Relaxed surfaces of LiCuO2 (P21/c)

Miller indices refer to the conventional cell with roughly a = 12.3 Å, b = 7.7 Å, c = 6.2 Å, beta = 99.2°. A slab's termination, or an adsorbate's site, needn't be the most stable one. Unless it was free, the lattice is the bulk crystal's, which may come from another functional.

A (21-1) slab (48 Cu, 48 Li and 96 O atoms), relaxed in r2SCAN+U with the first 73 atoms held:
192
Lattice="9.9294 0 0 3.2911 14.5911 0 0 0 26.5517" pbc="T T F"
Li 1.019 2.722 11.095
Li 5.983 2.722 11.095
Cu 2.664 10.018 11.095
Cu 7.629 10.018 11.095
Li 4.226 6.492 11.212
Li 9.147 6.472 11.182
O 6.728 11.62 11.164
O 11.844 11.689 11.266
O 9.682 4.502 11.432
O 4.994 4.628 11.618
O 12.841 14.219 11.734
O 9.211 10.607 11.824
Li 8.436 1.37 11.944
Cu 3.595 1.464 11.939
O 2.924 3.176 11.917
Cu 3.41 12.463 12.002
Li 8.377 12.471 12.023
O 5.909 7.14 12.147
Li 1.469 5.395 12.198
Li 4.915 8.929 12.185
Cu 9.858 8.926 12.188
O 7.57 14.345 12.186
Cu 6.507 5.39 12.335
O 3.903 10.712 12.264
O 7.29 3.73 12.433
O 10.502 7.236 12.554
O 4.919 13.222 12.733
Cu 0.881 0.311 12.898
Cu 5.873 0.323 12.915
O 5.056 1.948 12.933
O 10.065 13.305 12.855
O 10.073 1.971 12.968
Cu 4.011 4.083 13.107
Cu 8.975 4.083 13.107
Li 5.656 11.379 13.107
Li 10.621 11.379 13.107
O 7.877 6.195 13.247
O 2.965 6.219 13.282
Cu 2.148 7.844 13.299
Cu 7.14 7.856 13.317
O 11.176 9.453 13.359
O 6.394 9.536 13.482
O 7.449 0.931 13.661
O 10.66 4.437 13.782
Cu 1.514 2.776 13.879
Li 6.552 2.772 14.016
O 3.742 8.413 14.029
O 7.409 12.046 13.951
Li 6.397 13.829 14.03
Cu 11.383 13.832 14.026
O 2.112 1.027 14.068
Li 2.935 10.287 14.192
Cu 7.902 10.295 14.212
O 5.097 4.991 14.298
Cu 4.426 6.703 14.275
Li 9.514 6.797 14.271
O 12.03 12.15 14.391
O 8.401 8.539 14.48
O 3.027 3.539 14.597
O 8.268 3.665 14.783
O 9.397 11.069 14.949
Li 3.795 1.675 15.003
Li 8.803 1.695 15.032
Li 2.038 5.444 15.12
Li 7.002 5.444 15.12
O 4.584 11.138 15.051
Cu 3.683 12.74 15.12
Cu 8.648 12.74 15.12
Li 5.201 9.194 15.207
Li 10.209 9.214 15.237
O 12.711 14.342 15.189
O 7.898 14.411 15.291
O 5.736 7.224 15.457
Li 9.85 0.545 7.111
O 8.947 2.062 7.609
O 6.837 11.397 7.705
O 7.117 0.308 7.918
O 3.23 7.771 7.98
Cu 7.455 9.7 7.972
Li 5.93 13.039 8.012
O 1.349 1.133 8.25
O 9.826 4.517 8.238
O 7.88 8.043 8.233
Li 2.433 9.543 8.246
O 11.612 11.522 8.239
O 12.74 13.703 8.163
Li 5.427 2.845 8.302
Cu 10.447 2.789 8.291
Cu 3.935 6.231 8.268
Cu 10.988 13.246 8.297
Li 8.799 6.286 8.362
O 4.576 4.533 8.508
O 8.953 10.477 8.619
Cu 8.2 12.156 8.63
Cu 3.348 12.08 8.699
O 7.422 13.829 8.765
Cu 8.021 1.406 9.049
O 4.045 10.44 8.991
Cu 2.913 1.375 9.131
O 1.908 3.499 9.248
O 6.854 3.491 9.339
Cu 6.11 5.137 9.307
Cu 1.194 5.175 9.298
Li 4.527 8.575 9.312
Li 9.478 8.605 9.29
O 5.24 6.752 9.414
O 10.349 6.839 9.466
O 4.844 12.757 9.529
O 9.602 12.93 9.544
Cu 5.516 0.079 9.608
O 4.643 1.693 9.621
Li 0.63 0.006 9.836
O 11.328 9.301 9.939
Li 10.428 11.04 9.941
O 7.718 5.718 9.973
Li 6.968 7.615 9.993
Cu 5.439 11.069 9.987
Cu 8.391 3.994 10.222
Li 3.527 4.09 10.214
Cu 1.938 7.568 10.174
O 9.049 2.287 10.289
O 6.069 9.402 10.356
O 6.979 0.778 10.48
O 2.473 5.834 10.451
O 2.222 0.901 10.839
O 3.404 8.342 10.979
O 8.529 8.42 11.029
Li 6.096 13.539 11.055
Li 10.991 13.544 11.156
O 10.957 7.377 15.637
O 5.574 2.34 15.773
O 8.877 5.915 15.928
O 5.261 13.317 15.862
Li 1.136 0.603 16.019
Cu 6.095 0.599 16.039
Li 4.469 4.071 15.968
Cu 9.555 4.207 15.974
Li 10.981 11.664 16.14
O 10.246 2.494 16.163
O 11.922 9.881 16.191
O 3.303 6.447 16.348
Li 7.516 8.027 16.253
Cu 5.888 11.629 16.258
O 9.894 13.431 16.271
Cu 2.551 8.121 16.355
O 6.557 9.938 16.573
O 7.575 1.353 16.823
O 2.75 1.415 16.913
Cu 1.871 3.036 17.01
Cu 6.813 3.036 16.978
O 1.062 4.67 17.055
O 6.049 4.686 17.09
Cu 4.961 6.74 17.117
Cu 9.964 6.807 17.139
Li 6.665 14.111 17.068
O 8.987 8.959 17.19
Cu 8.128 10.537 17.34
O 3.92 8.896 17.359
Li 11.467 14.111 17.426
Cu 3.152 10.553 17.494
O 7.218 12.162 17.452
O 12.32 12.251 17.56
O 3.449 3.654 17.72
Li 9.18 2.027 17.823
O 6.613 7.156 17.841
O 0.082 0.175 17.904
Li 2.662 5.538 17.905
Cu 7.478 5.52 17.922
O 8.123 3.779 18.016
Li 5.747 8.936 18.004
Li 9.031 13.005 18.021
Cu 4.061 1.957 18.087
O 9.629 11.088 18.194
O 11.08 7.692 18.297
Cu 10.386 9.381 18.301
Cu 3.879 13.033 18.278
O 4.679 0.259 18.416
O 4.492 11.332 18.519
O 9.031 6.158 18.578
O 4.193 6.357 18.724
Li 9.846 4.297 18.774
Li 4.905 4.509 18.766
Cu 1.286 0.883 19.049
Li 2.947 8.088 18.992
Li 6.127 12.183 19.016
Cu 6.23 0.83 19.122
O 0.679 2.488 19.142
O 5.441 2.478 19.144
Li 11.118 11.88 19.123
O 5.316 13.826 19.079
O 10.395 13.92 19.092
O 11.792 9.936 19.235

A (131) slab (80 Cu, 80 Li and 160 O atoms), relaxed in r2SCAN+U with the first 129 atoms held:
320
Lattice="14.6324 0 0 4.0474 17.3205 0 0 0 26.9637" pbc="T T F"
O 12.815 1.979 11.248
O 9.959 15.025 11.169
Cu 13.202 6.888 11.259
O 4.696 2.343 11.361
Cu 10.273 2.665 11.371
Cu 4.98 11.31 11.402
O 6.009 15.406 11.424
Li 7.999 15.503 11.378
Li 2.698 3.043 11.547
O 13.347 15.653 11.512
O 7.643 3.377 11.635
Li 12.038 11.679 11.597
Cu 18.346 16.24 11.603
O 3.568 7.315 11.672
Li 8.917 7.512 11.711
O 10.906 7.534 11.816
Li 16.079 7.871 11.831
O 16.982 11.951 11.81
Cu 10.774 16.547 11.821
O 15.054 3.831 11.932
O 6.957 7.967 11.965
O 13.913 8.449 11.973
O 9.762 12.462 11.992
Li 5.552 4.03 12.069
Li 12.868 4.03 12.069
Li 7.576 12.69 12.069
Li 14.892 12.69 12.069
O 5.39 12.919 12.145
O 4.147 0.093 12.172
O 10.682 4.229 12.205
O 15.87 16.932 12.164
Li 9.658 0.189 12.306
O 0.198 0.527 12.321
Cu 4.377 8.834 12.316
O 12.801 13.43 12.327
Li 2.187 0.548 12.426
O 7.536 0.745 12.465
O 3.461 4.683 12.502
Cu 11.438 9.141 12.534
Li 17.746 13.702 12.54
Li 8.406 5.017 12.59
O 16.436 9.728 12.625
O 9.142 9.975 12.713
Cu 10.171 14.07 12.735
Cu 15.464 5.395 12.766
O 6.408 5.717 12.776
Li 7.153 9.878 12.759
Cu 12.534 1.173 12.878
O 12.922 6.082 12.889
Cu 4.963 1.532 12.991
Li 14.314 10.19 12.973
O 5.192 10.356 12.968
O 15.748 14.273 12.986
O 10.059 2.037 13.091
Cu 3.788 6.345 13.219
Cu 11.104 6.345 13.219
O 7.629 14.583 13.208
Cu 5.812 15.005 13.219
Cu 13.128 15.005 13.219
O 3.994 15.428 13.23
O 12.149 10.653 13.347
Cu 2.613 11.159 13.447
O 2.383 2.335 13.47
Li 7.894 2.5 13.465
O 9.286 6.609 13.549
O 10.507 15.738 13.452
Cu 9.674 11.518 13.56
O 13.066 2.715 13.725
Li 15.055 2.812 13.679
O 15.8 6.973 13.662
Cu 6.745 7.295 13.672
Cu 16.084 15.94 13.703
O 5.772 2.963 13.813
Li 13.802 7.674 13.848
Cu 10.77 3.549 13.904
O 4.114 8.007 13.936
Li 8.51 16.309 13.898
O 14.672 11.945 13.973
Li 5.389 12.142 14.012
Cu 3.198 3.856 14.122
O 7.378 12.164 14.117
Li 12.55 12.501 14.132
O 13.454 16.581 14.111
O 11.526 8.461 14.233
O 3.428 12.597 14.266
O 10.385 13.079 14.274
O 6.233 17.092 14.293
Li 0 0 14.369
Li 7.316 0 14.369
O 12.446 0.229 14.446
Li 2.024 8.66 14.369
Li 9.34 8.66 14.369
O 8.295 4.241 14.465
O 15.251 4.723 14.472
O 7.154 8.859 14.506
O 5.226 0.74 14.628
Li 6.13 4.82 14.607
O 11.302 5.157 14.622
Cu 15.481 13.464 14.617
Li 13.291 5.178 14.727
Li 10.17 1.012 14.841
O 4.008 5.375 14.766
O 14.565 9.313 14.803
Cu 7.91 13.771 14.835
Li 4.877 9.647 14.891
O 12.908 14.358 14.926
Cu 2.595 1.38 15.036
O 5.614 14.605 15.014
Cu 11.935 10.025 15.067
O 2.88 10.348 15.077
Li 3.625 14.508 15.06
Cu 9.006 5.803 15.179
O 9.393 10.712 15.19
O 8.172 1.583 15.287
Cu 16.067 6.162 15.292
Li 10.786 14.82 15.273
O 16.297 14.986 15.269
O 6.53 6.667 15.391
O 14.686 1.893 15.509
Cu 5.552 2.315 15.52
Cu 12.868 2.315 15.52
O 11.051 2.738 15.531
Cu 7.576 10.975 15.52
Cu 14.892 10.975 15.52
O 8.621 15.283 15.648
Cu 13.717 15.789 15.748
O 2.932 3.047 15.753
O 13.487 6.965 15.771
Li 4.365 7.13 15.766
O 15.268 15.221 6.955
Li 5.198 16.242 7.233
O 7.106 15.818 7.304
O 2.01 3.374 7.382
O 17.885 16.329 7.457
Li 14.819 3.703 7.732
Li 13.581 16.013 7.747
Cu 15.986 16.694 7.696
O 14.187 12.621 7.803
O 7.823 7.542 7.905
O 9.201 0.442 8.03
O 1.672 0.73 7.992
Cu 3.473 0.022 8.122
Li 9.893 4.133 8.205
Cu 2.483 4.895 8.215
Li 14.226 0.731 8.261
O 12.152 1.088 8.32
O 8.169 5.067 8.322
Cu 9.35 6.623 8.306
Li 4.381 13.306 8.251
O 9.168 14.324 8.271
O 10.911 5.677 8.36
O 10.087 8.26 8.445
Cu 12.745 13.585 8.361
O 17.262 13.851 8.398
Cu 15.239 14.188 8.448
Li 7.495 1.102 8.455
Cu 8.524 9.191 8.502
O 14.491 5.384 8.605
O 6.936 10.082 8.564
Cu 7.428 14.505 8.562
Cu 12.692 5.738 8.699
O 4.343 1.485 8.786
Cu 6.789 6.301 8.82
O 2.747 6.477 8.839
Cu 10.306 1.517 8.905
Cu 2.133 2.287 8.877
O 13.375 10.329 8.884
O 5.593 14.69 8.932
Li 3.942 10.619 9.132
O 9.374 10.696 9.118
Li 11.48 10.885 9.14
O 12.139 15.148 9.064
Cu 17.785 15.427 9.078
Li 10.108 15.718 9.246
O 15.048 16.001 9.23
Li 15.54 7.21 9.25
O 16.812 11.072 9.291
Cu 7.231 11.656 9.335
O 7.121 2.699 9.355
Cu 14.319 11.77 9.441
Li 12.536 2.663 9.499
O 14.413 2.913 9.466
Li 5.121 3.225 9.483
O 10.729 3.182 9.624
O 2.849 3.843 9.643
O 5.785 7.523 9.637
O 8.28 16.501 9.614
O 13.253 7.774 9.665
O 5.072 12.19 9.728
Li 3.602 7.883 9.761
O 11.725 12.796 9.795
Li 11.304 8.235 9.901
O 7.715 13.287 9.939
Li 9.742 13.294 9.871
Li 5.628 16.823 9.872
Li 12.972 16.782 9.881
O 18.22 16.989 9.938
Cu 7.951 4.234 10.016
O 5.803 5.174 9.964
O 16.407 8.777 10.078
Li 16.952 12.889 10.061
O 15.064 13.35 10.079
O 6.965 0.064 10.175
Cu 14.89 4.535 10.23
Li 12.224 0.198 10.283
Li 6.421 9.206 10.254
Cu 13.718 9.391 10.388
Cu 4.409 0.766 10.467
Li 10.625 5.221 10.517
O 12.58 5.346 10.502
O 9.582 1.18 10.566
O 1.827 1.469 10.554
Cu 5.474 13.859 10.563
Li 2.926 5.644 10.679
O 8.76 5.694 10.736
O 4.606 9.666 10.672
Cu 12.451 14.262 10.703
O 17.688 14.722 10.791
Cu 7.316 1.73 10.911
Cu 14.646 1.737 10.922
O 11.119 9.96 10.894
Cu 9.314 10.381 10.935
Cu 16.618 10.361 10.91
O 15.616 6.026 11.037
O 7.541 10.804 11.03
O 14.052 11.047 11.111
Li 15.314 15.152 11.097
Cu 6.126 6.568 11.151
O 9.596 7.352 15.933
O 2.251 7.645 15.942
O 5.783 11.221 15.911
Cu 6.147 16.12 15.854
Cu 8.59 3.245 15.999
Li 11.591 7.478 16.027
O 12.26 11.581 15.963
Cu 3.124 11.966 15.953
Cu 7.194 8.209 16.249
Li 10.328 12.321 16.155
Li 1.12 3.544 16.252
O 15.168 12.633 16.257
O 11.219 16.562 16.273
O 18.508 16.645 16.305
Li 16.561 16.781 16.278
O 5.774 3.964 16.436
Cu 14.509 8.4 16.384
Li 8.943 17.09 16.378
O 7.96 13.079 16.533
O 14.462 17.273 16.545
O 2.81 0.38 16.6
Li 5.966 13.135 16.625
Li 13.131 13.232 16.594
Li 3.75 4.829 16.655
O 12.854 4.527 16.78
O 8.903 4.887 16.762
Li 11.015 4.935 16.824
O 5.112 8.772 16.841
O 11.718 9.307 16.761
O 3.214 13.609 16.81
Cu 8.021 0.728 16.927
O 1.702 5.303 16.852
Li 2.446 9.508 16.889
O 7.829 9.812 16.93
Li 6.959 5.588 16.977
Li 9.82 9.995 16.994
O 11.128 13.971 16.995
Cu 0.284 0.921 17.097
O 15.209 9.988 17.062
Li 16.061 14.313 17.082
O 5.311 1.602 17.265
O 12.754 1.918 17.302
Li 3.461 2.031 17.32
Cu 13.797 5.943 17.339
Cu 8.284 14.658 17.382
O 14.067 14.94 17.412
O 5.88 15.195 17.432
Li 10.768 1.754 17.631
O 8.632 2.342 17.632
Cu 5.416 10.45 17.581
Cu 12.524 10.72 17.638
O 3.035 11.281 17.631
Cu 6.736 2.864 17.653
Cu 9.37 7 17.697
O 3.815 6.467 17.82
O 7.605 7.263 17.767
Cu 4.002 15.498 17.795
Cu 11.441 15.577 17.793
Cu 13.728 3.346 17.912
O 11.075 6.678 17.886
Cu 1.996 6.785 17.905
O 14.789 7.38 17.934
Li 14.928 11.669 17.984
O 0.676 2.401 18.072
O 10.159 11.547 18.063
O 16.753 15.826 18.065
Li 8.308 12.041 18.241
Cu 14.845 16.435 18.195
Cu 3.892 12.72 18.338
Cu 4.188 8.172 18.357
O 5.659 12.064 18.437
O 13.117 12.28 18.422
O 8.711 16.19 18.356
Li 6.49 16.767 18.368
Li 11.994 8.224 18.475
O 11.776 17.209 18.524
Li 5.858 0.292 18.578
Cu 11.096 12.925 18.641
O 4.509 17.301 18.641
O 14.247 4.863 18.703
O 2.413 8.194 18.95
Li 14.9 9 18.946
Li 13.105 0.173 18.998
O 13.088 9.652 18.964
O 8.031 13.831 19.026
Li 13.33 14.045 18.991
O 11.224 0.524 19.068
O 4.8 9.66 19.079
Li 6.146 13.789 19.171
O 4.269 14.261 19.157
O 11.504 14.595 19.399
Cu 9.591 14.683 19.46

A (121) slab (64 Cu, 64 Li and 128 O atoms), relaxed in r2SCAN+U with the first 110 atoms held:
256
Lattice="14.7016 0 0 7.0234 12.8366 0 0 0 28.0952" pbc="T T F"
O 6.698 4.303 11.398
O 1.358 2.459 11.549
Li 8.797 8.79 11.544
O 12.241 8.79 11.505
Cu 16.236 8.859 11.497
O 5.457 8.966 11.456
Cu 4.862 2.309 11.784
Li 12.313 2.372 11.755
O 8.359 2.165 11.931
O 7.263 7.353 11.852
O 3.069 0.393 12.028
O 14.485 6.82 12.013
Li 10.861 7.078 11.956
Cu 18.227 7.083 11.955
Cu 14.362 0.566 12.224
Li 7.039 0.653 12.222
O 10.606 0.711 12.284
O 13.198 11.694 12.25
O 16.269 5.221 12.419
Cu 5.532 5.313 12.4
Li 12.883 5.313 12.4
O 9.497 5.405 12.38
Cu 9.044 11.731 12.4
Li 16.395 11.731 12.4
O 15.16 9.915 12.515
O 19.592 11.768 12.549
Li 18.727 9.973 12.577
Cu 11.404 10.059 12.575
Cu 7.539 3.543 12.844
Li 14.906 3.548 12.843
O 11.282 3.806 12.786
O 7.996 10.233 12.772
O 3.802 3.273 12.947
O 17.407 8.461 12.868
Cu 6.202 8.316 13.015
Li 13.453 8.254 13.044
O 9.707 8.166 13.25
O 5.608 1.659 13.344
Li 2.268 1.835 13.255
Cu 9.53 1.766 13.302
O 13.525 1.835 13.294
O 4.366 6.323 13.402
Li 8.191 6.528 13.494
Cu 15.551 6.536 13.483
O 12.071 6.733 13.585
O 10.385 11.223 13.568
Li 4.314 0.133 13.675
Cu 11.624 0.053 13.658
O 6.717 4.915 13.749
O 0.555 0.177 13.775
Li 2.867 4.76 13.945
Cu 10.218 4.76 13.945
Li 6.379 11.178 13.945
Cu 13.73 11.178 13.945
O 14.965 12.574 13.859
O 12.494 9.782 14.031
O 13.719 4.605 14.14
O 5.18 9.343 14.114
Li 16.122 9.387 14.214
Cu 8.812 9.466 14.231
O 8.365 2.787 14.304
O 17.075 11.133 14.321
Cu 4.885 2.984 14.407
Li 12.246 2.992 14.396
O 16.07 3.197 14.487
O 14.828 7.86 14.546
O 10.729 1.354 14.639
O 6.911 7.685 14.595
Li 18.169 7.685 14.634
Cu 10.906 7.754 14.587
Li 6.983 1.266 14.845
Cu 14.234 1.203 14.874
O 16.634 6.247 14.942
O 3.029 1.059 15.021
Li 5.53 5.972 15.046
Cu 12.897 5.977 15.045
O 9.154 5.714 15.103
O 19.464 12.124 15.118
O 7.868 10.589 15.34
Cu 16.055 12.297 15.314
Li 8.732 12.384 15.312
O 12.299 12.442 15.374
O 10.939 4.115 15.509
Li 7.553 4.207 15.49
Cu 14.904 4.207 15.49
O 4.167 4.299 15.47
Li 11.065 10.625 15.49
Cu 18.415 10.625 15.49
O 9.83 8.809 15.605
O 14.261 10.662 15.639
Li 13.397 8.867 15.667
Cu 6.074 8.953 15.665
Cu 2.209 2.437 15.934
Li 9.575 2.442 15.933
O 5.952 2.7 15.876
O 17.367 9.127 15.862
O 13.173 2.167 16.037
O 12.077 7.355 15.958
Li 8.123 7.148 16.134
Cu 15.574 7.211 16.105
Li 11.639 0.73 16.345
O 4.376 7.06 16.34
O 14.979 0.554 16.434
Cu 4.2 0.66 16.392
O 8.195 0.729 16.384
O 13.738 5.217 16.492
Cu 10.22 5.431 16.573
Li 17.562 5.422 16.584
O 6.741 5.627 16.675
O 19.756 10.117 16.658
O 7.796 8.39 7.503
Li 9.467 0.648 7.748
O 10.755 2.054 7.701
Li 7.598 6.497 7.821
O 9.51 6.61 8.021
O 5.137 9.073 7.961
O 5.893 0.597 8.234
O 15.508 11.758 8.18
Li 11.7 11.968 8.202
O 11.332 4.633 8.442
Cu 6.929 9.651 8.395
O 11.021 10.272 8.422
O 17.485 10.086 8.513
Li 14.017 10.267 8.487
Cu 19.164 10.804 8.524
Cu 9.942 3.185 8.738
Cu 9.045 8.166 8.786
Li 12.2 1.636 8.878
O 13.568 3.006 8.881
O 4.866 8.084 8.943
Li 16.283 8.492 8.913
O 12.935 8.729 8.907
O 8.502 1.728 8.999
O 6.173 11.153 9.05
O 15.441 6.367 9.071
O 18.644 12.478 9.071
O 1.1 1.593 9.204
Cu 7.32 0.164 9.345
Cu 4.809 1.519 9.305
O 16.424 5.407 9.301
Cu 10.716 6.162 9.277
O 3.391 0.207 9.363
O 6.692 6.202 9.42
Li 18.152 6.446 9.423
Li 9.588 11.101 9.394
Li 14.573 0.07 9.496
O 8.3 9.695 9.585
Cu 16.589 11.283 9.558
Cu 12.695 4.368 9.694
O 13.245 11.476 9.784
O 9.054 4.281 9.929
Li 5.556 4.712 9.925
Cu 11.661 9.516 9.9
O 15.061 9.319 10.135
Cu 14.838 2.785 10.156
O 4.095 2.93 10.235
Li 7.642 2.863 10.24
O 10.046 7.608 10.195
Li 18.526 9.226 10.214
Cu 6.135 7.632 10.347
O 10.923 2.639 10.434
Li 13.245 7.502 10.367
Cu 2.249 1.137 10.519
O 12.048 5.887 10.515
O 17.361 7.795 10.489
Li 9.587 1.262 10.603
O 6.137 1.593 10.648
O 15.617 12.444 10.592
Li 8.02 5.708 10.75
O 13.24 0.789 10.778
Cu 15.55 5.887 10.859
Li 11.545 12.176 10.909
Cu 19.046 12.231 10.86
O 4.302 5.701 11.026
Li 6.849 10.503 10.979
O 10.504 10.463 11.031
O 17.75 10.892 10.992
O 13.846 4.018 11.088
Cu 14.127 10.597 11.147
O 7.7 12.237 11.243
Cu 10.179 4.029 11.342
Li 2.791 3.914 11.378
O 16.091 3.826 16.833
O 9.601 11.597 16.766
Cu 13.26 11.686 16.767
Li 20.67 11.867 16.808
Li 12.22 3.639 16.923
Li 15.734 10.051 16.892
O 16.886 11.866 16.885
Cu 8.461 10.197 17.011
Cu 4.834 3.614 17.085
O 8.426 3.543 17.225
O 14.56 8.215 17.23
Li 10.74 8.379 17.21
O 7.233 8.717 17.151
Cu 18.192 8.385 17.289
O 3.109 1.743 17.386
Li 7.07 2.048 17.38
Cu 14.359 1.956 17.465
Li 13.13 6.932 17.471
O 11.773 9.947 17.532
O 10.77 2.092 17.574
O 9.476 6.781 17.647
O 16.203 6.466 17.721
Cu 5.6 6.69 17.671
Li 1.877 0.344 17.799
O 12.108 12.665 17.915
Cu 8.847 0.059 18.002
Li 14.85 4.744 17.982
Cu 7.647 4.935 18.133
O 11.207 4.881 18.081
O 19.335 12.686 18.123
O 3.688 4.592 18.238
O 14.119 10.963 18.244
O 17.191 9.525 18.343
Li 2.342 3.2 18.386
Cu 10.831 11.209 18.444
Li 18.032 11.268 18.36
O 5.566 2.826 18.626
Cu 9.618 3.165 18.574
Li 8.077 7.714 18.593
Li 5.559 9.519 18.627
O 4.484 7.736 18.688
Cu 13.137 9.427 18.677
O 9.217 10.025 18.744
O 6.765 10.974 18.743
O 15.674 1.782 18.754
O 13.608 3.072 18.786
Cu 10.994 6.589 18.811
Cu 15.487 7.8 18.799
Li 4.294 1.365 18.858
Cu 11.602 1.314 19.007
Li 17.768 6.318 18.992
O 12.289 7.831 18.955
O 7.703 1.067 19.08
O 6.686 6.199 19.098
Li 13.551 12.512 19.18
Cu 5.364 4.708 19.261
Li 15.62 10.534 19.424
Li 12.015 3.878 19.466
Cu 8.347 11.47 19.53
O 9.967 12.359 19.537
O 8.432 4.133 19.571
O 16.619 12.141 19.574
Cu 20.456 12.188 19.576
Li 7.141 2.733 19.668
O 14.55 8.995 19.779
Cu 14.291 1.57 19.927
O 10.675 2.586 20.007
Cu 17.828 8.991 19.995
O 16.738 7.548 20.119
O 18.945 10.37 20.087
Cu 9.356 1.152 20.194
O 12.559 0.703 20.473
O 7.29 12.65 20.521
Li 18.14 11.927 20.722
